Relaxed structures from a DFT study of these cases:
- the reaction RuCl2(CO)2* + CO(g) → RuCl2(CO)3* at the added Ru atom (originally bonded to 3 Ru) on Ru(0001) with an adatom
- the added Ru atom (originally bonded to 3 Ru) carrying 2 Cl and 3 CO on Ru(0001) with an adatom
- the added Ru atom (originally bonded to 3 Ru) carrying 2 Cl and 2 CO on Ru(0001) with an adatom
- the etch reaction Ru(s) + 2 HCl(g) + 3 CO(g) → RuCl2(CO)3(g) + H2(g) of bulk Ru (P63/mmc)
- the reaction Ru* + 2 HCl(g) + 3 CO(g) → RuCl2(CO)3(g) + H2(g) at the added Ru atom (originally bonded to 3 Ru) on Ru(0001) with an adatom
- the reaction RuCl2(CO)3* → RuCl2(CO)3(g) at the added Ru atom (originally bonded to 3 Ru) on Ru(0001) with an adatom

They can include metastable forms and reference structures, such as a clean host or a free molecule. Learned potentials proposed many of the starting structures, and made any amorphous part.

A slab (3 C, 2 Cl, 3 O and 76 Ru atoms), relaxed in r2SCAN+rVV10 with the first 25 atoms held:
84
Lattice="13.485 0 0 6.7425 11.6784 0 0 0 25" pbc="T T F"
Ru 0 0 6
Ru 2.697 0 6
Ru 5.394 0 6
Ru 8.091 0 6
Ru 10.788 0 6
Ru 1.349 2.336 6
Ru 4.045 2.336 6
Ru 6.742 2.336 6
Ru 9.44 2.336 6
Ru 12.137 2.336 6
Ru 2.697 4.671 6
Ru 5.394 4.671 6
Ru 8.091 4.671 6
Ru 10.788 4.671 6
Ru 13.485 4.671 6
Ru 4.045 7.007 6
Ru 6.742 7.007 6
Ru 9.44 7.007 6
Ru 12.137 7.007 6
Ru 14.834 7.007 6
Ru 5.394 9.343 6
Ru 8.091 9.343 6
Ru 10.788 9.343 6
Ru 13.485 9.343 6
Ru 16.182 9.343 6
Ru 6.71 3.874 8.019
Ru 9.455 3.886 8.036
Ru 8.092 6.245 8.035
Ru 10.787 6.228 8.037
Ru 8.093 1.549 8.053
Ru 2.707 1.563 8.06
Ru 5.392 1.561 8.069
Ru 10.799 1.557 8.058
Ru 13.485 1.556 8.058
Ru 4.048 3.889 8.069
Ru 12.139 3.893 8.053
Ru 14.834 3.898 8.064
Ru 5.389 6.234 8.053
Ru 13.489 6.226 8.053
Ru 16.182 6.229 8.052
Ru 6.748 8.574 8.058
Ru 9.441 8.567 8.052
Ru 12.136 8.569 8.053
Ru 14.833 8.564 8.05
Ru 17.534 8.565 8.05
Ru 8.09 10.9 8.058
Ru 10.792 10.897 8.064
Ru 13.486 10.899 8.052
Ru 16.185 10.902 8.05
Ru 18.88 10.9 8.058
Ru 8.121 4.689 10.011
Ru 0.002 0.002 10.109
Ru 2.697 0.008 10.104
Ru 1.355 2.332 10.104
Ru 4.038 2.332 10.118
Ru 6.771 2.324 10.12
Ru 9.434 2.317 10.109
Ru 12.154 2.324 10.105
Ru 5.398 4.702 10.12
Ru 13.511 4.672 10.11
Ru 16.175 4.675 10.109
Ru 6.724 7.012 10.109
Ru 12.161 7.021 10.09
Ru 14.837 7.014 10.102
Ru 17.503 7.021 10.096
Ru 13.493 9.342 10.102
Ru 16.181 9.342 10.101
Ru 8.09 9.363 10.105
Ru 10.801 9.365 10.11
Ru 18.868 9.364 10.104
Ru 14.832 11.647 10.096
Ru 12.136 11.67 10.108
Ru 17.544 11.659 10.104
Ru 10.82 4.662 10.163
Ru 9.448 7.04 10.163
Cl 8.176 2.687 12.204
Cl 6.43 5.736 12.205
C 11.036 4.775 12.288
C 9.658 7.172 12.281
Ru 9.154 5.286 12.357
O 12.015 4.62 12.927
O 10.016 8.094 12.924
C 9.094 5.25 14.277
O 9.103 5.255 15.419

A slab (3 C, 2 Cl, 3 O and 76 Ru atoms), relaxed in r2SCAN+rVV10 with the first 25 atoms held:
84
Lattice="13.485 0 0 6.7425 11.6784 0 0 0 25" pbc="T T F"
Ru 0 0 6
Ru 2.697 0 6
Ru 5.394 0 6
Ru 8.091 0 6
Ru 10.788 0 6
Ru 1.349 2.336 6
Ru 4.045 2.336 6
Ru 6.742 2.336 6
Ru 9.44 2.336 6
Ru 12.137 2.336 6
Ru 2.697 4.671 6
Ru 5.394 4.671 6
Ru 8.091 4.671 6
Ru 10.788 4.671 6
Ru 13.485 4.671 6
Ru 4.045 7.007 6
Ru 6.742 7.007 6
Ru 9.44 7.007 6
Ru 12.137 7.007 6
Ru 14.834 7.007 6
Ru 5.394 9.343 6
Ru 8.091 9.343 6
Ru 10.788 9.343 6
Ru 13.485 9.343 6
Ru 16.182 9.343 6
Ru 9.423 3.874 8.028
Ru 12.15 3.885 8.037
Ru 10.775 6.24 8.007
Ru 9.44 8.574 8.038
Ru 14.83 8.564 8.049
Ru 18.883 10.901 8.049
Ru 2.699 1.556 8.06
Ru 5.397 1.557 8.059
Ru 8.089 1.551 8.06
Ru 10.794 1.559 8.061
Ru 13.478 1.55 8.074
Ru 4.047 3.894 8.056
Ru 6.742 3.89 8.059
Ru 14.834 3.895 8.057
Ru 5.395 6.225 8.056
Ru 8.086 6.223 8.053
Ru 13.482 6.231 8.057
Ru 16.184 6.232 8.064
Ru 6.739 8.564 8.063
Ru 12.146 8.562 8.067
Ru 17.534 8.562 8.055
Ru 8.087 10.904 8.057
Ru 10.794 10.901 8.053
Ru 13.49 10.898 8.057
Ru 16.183 10.9 8.055
Ru 2.698 0.034 10.099
Ru 5.406 0.007 10.105
Ru 1.368 2.331 10.105
Ru 4.045 2.334 10.107
Ru 6.733 2.32 10.107
Ru 9.418 2.299 10.093
Ru 12.152 2.338 10.142
Ru 10.794 4.62 10.061
Ru 2.708 4.669 10.105
Ru 5.377 4.667 10.104
Ru 8.093 4.68 10.136
Ru 13.522 4.668 10.093
Ru 4.051 7.008 10.109
Ru 6.715 7 10.096
Ru 9.442 7.018 10.088
Ru 14.863 7.007 10.109
Ru 8.094 9.349 10.113
Ru 16.19 9.344 10.102
Ru 18.869 9.349 10.106
Ru 10.795 9.358 10.119
Ru 13.504 9.367 10.106
Ru 6.743 11.664 10.109
Ru 14.836 11.674 10.108
Ru 17.529 11.668 10.103
Ru 12.176 7.012 10.176
C 11.348 4.229 11.977
Cl 9.461 8.637 12.121
C 12.504 6.884 12.245
O 11.868 3.221 12.404
Ru 10.705 6.01 12.37
Cl 8.307 5.122 12.498
O 13.428 7.222 12.895
C 10.919 5.997 14.265
O 11.119 5.948 15.389

A slab (3 C, 2 Cl, 3 O and 76 Ru atoms), relaxed in r2SCAN+rVV10 with the first 25 atoms held:
84
Lattice="13.485 0 0 6.7425 11.6784 0 0 0 25" pbc="T T F"
Ru 0 0 6
Ru 2.697 0 6
Ru 5.394 0 6
Ru 8.091 0 6
Ru 10.788 0 6
Ru 1.349 2.336 6
Ru 4.045 2.336 6
Ru 6.742 2.336 6
Ru 9.44 2.336 6
Ru 12.137 2.336 6
Ru 2.697 4.671 6
Ru 5.394 4.671 6
Ru 8.091 4.671 6
Ru 10.788 4.671 6
Ru 13.485 4.671 6
Ru 4.045 7.007 6
Ru 6.742 7.007 6
Ru 9.44 7.007 6
Ru 12.137 7.007 6
Ru 14.834 7.007 6
Ru 5.394 9.343 6
Ru 8.091 9.343 6
Ru 10.788 9.343 6
Ru 13.485 9.343 6
Ru 16.182 9.343 6
Ru 8.088 1.546 8.042
Ru 6.726 3.885 8.039
Ru 12.151 3.886 8.037
Ru 8.084 6.233 8.037
Ru 10.791 6.244 8.027
Ru 9.435 8.56 8.046
Ru 14.834 8.563 8.044
Ru 2.697 1.559 8.059
Ru 5.386 1.557 8.053
Ru 10.795 1.561 8.059
Ru 13.476 1.554 8.072
Ru 4.043 3.891 8.063
Ru 9.448 3.896 8.06
Ru 14.836 3.893 8.057
Ru 5.395 6.232 8.055
Ru 13.49 6.23 8.064
Ru 16.183 6.23 8.058
Ru 6.746 8.572 8.062
Ru 12.141 8.566 8.051
Ru 17.531 8.563 8.055
Ru 8.09 10.897 8.061
Ru 10.785 10.901 8.067
Ru 13.487 10.894 8.056
Ru 16.185 10.894 8.057
Ru 18.882 10.896 8.061
Ru 2.693 0.003 10.11
Ru 1.361 2.337 10.107
Ru 4.032 2.331 10.11
Ru 6.734 2.32 10.102
Ru 9.406 2.317 10.104
Ru 12.149 2.336 10.147
Ru 10.823 4.634 10.104
Ru 5.379 4.666 10.103
Ru 8.069 4.684 10.086
Ru 13.524 4.667 10.094
Ru 16.175 4.675 10.107
Ru 6.747 7.014 10.121
Ru 12.163 7.039 10.126
Ru 14.861 7.009 10.102
Ru 17.516 7.016 10.103
Ru 13.499 9.348 10.096
Ru 16.185 9.333 10.104
Ru 18.87 9.348 10.109
Ru 8.095 9.355 10.111
Ru 10.791 9.377 10.094
Ru 17.565 11.645 10.098
Ru 6.751 11.658 10.113
Ru 12.105 11.662 10.096
Ru 14.831 11.665 10.113
Ru 9.477 7.016 10.171
C 10.546 6.682 11.922
C 10.866 3.825 12.032
Cl 8.043 1.508 12.076
Cl 6.894 5.558 12.184
O 11.619 7.16 12.281
O 11.612 2.946 12.4
Ru 9.479 5.122 12.368
C 9.74 5.099 14.241
O 9.969 5.077 15.364

A molecule (3 C, 2 Cl, 3 O and 1 Ru atoms), relaxed in r2SCAN+rVV10:
9
pbc="F F F"
Ru 0.416 0.038 0.373
Cl 2.598 -0.728 0.172
Cl 0.417 -0.634 2.595
C -1.201 0.956 0.796
O -2.153 1.51 1.075
C 0.7 0.876 -1.315
O 0.898 1.381 -2.314
C -0.547 -1.274 -0.445
O -1.127 -2.125 -0.936

A molecule (3 C, 2 Cl, 3 O and 1 Ru atoms), relaxed in r2SCAN+rVV10:
9
pbc="F F F"
Ru 0.052 0.397 -0.131
Cl -1.357 0.514 -1.989
Cl 1.589 1.237 1.413
C -0.172 -1.302 0.428
O -0.316 -2.381 0.783
C 1.529 -0.176 -1.288
O 2.376 -0.538 -1.942
C -1.424 0.974 1.025
O -2.278 1.276 1.7
